Relaxed surfaces of In2BiTe (P-3m1)

Miller indices refer to the conventional cell with roughly a = 4.6 Å, c = 16.8 Å. A slab's termination, or an adsorbate's site, needn't be the most stable one. Unless it was free, the lattice is the bulk crystal's, which may come from another functional.

A (0001) slab (2 Bi, 4 In and 2 Te atoms), relaxed in r2SCAN:
8
Lattice="4.6024 0 0 -2.3012 3.9858 0 0 0 27.6651" pbc="T T F"
Te 0 2.657 7.229
In 2.301 1.329 8.44
Bi 2.301 1.329 11.309
In 0 0 12.424
In 0 0 15.241
Bi 0 2.657 16.356
In 0 2.657 19.225
Te 2.301 1.329 20.436
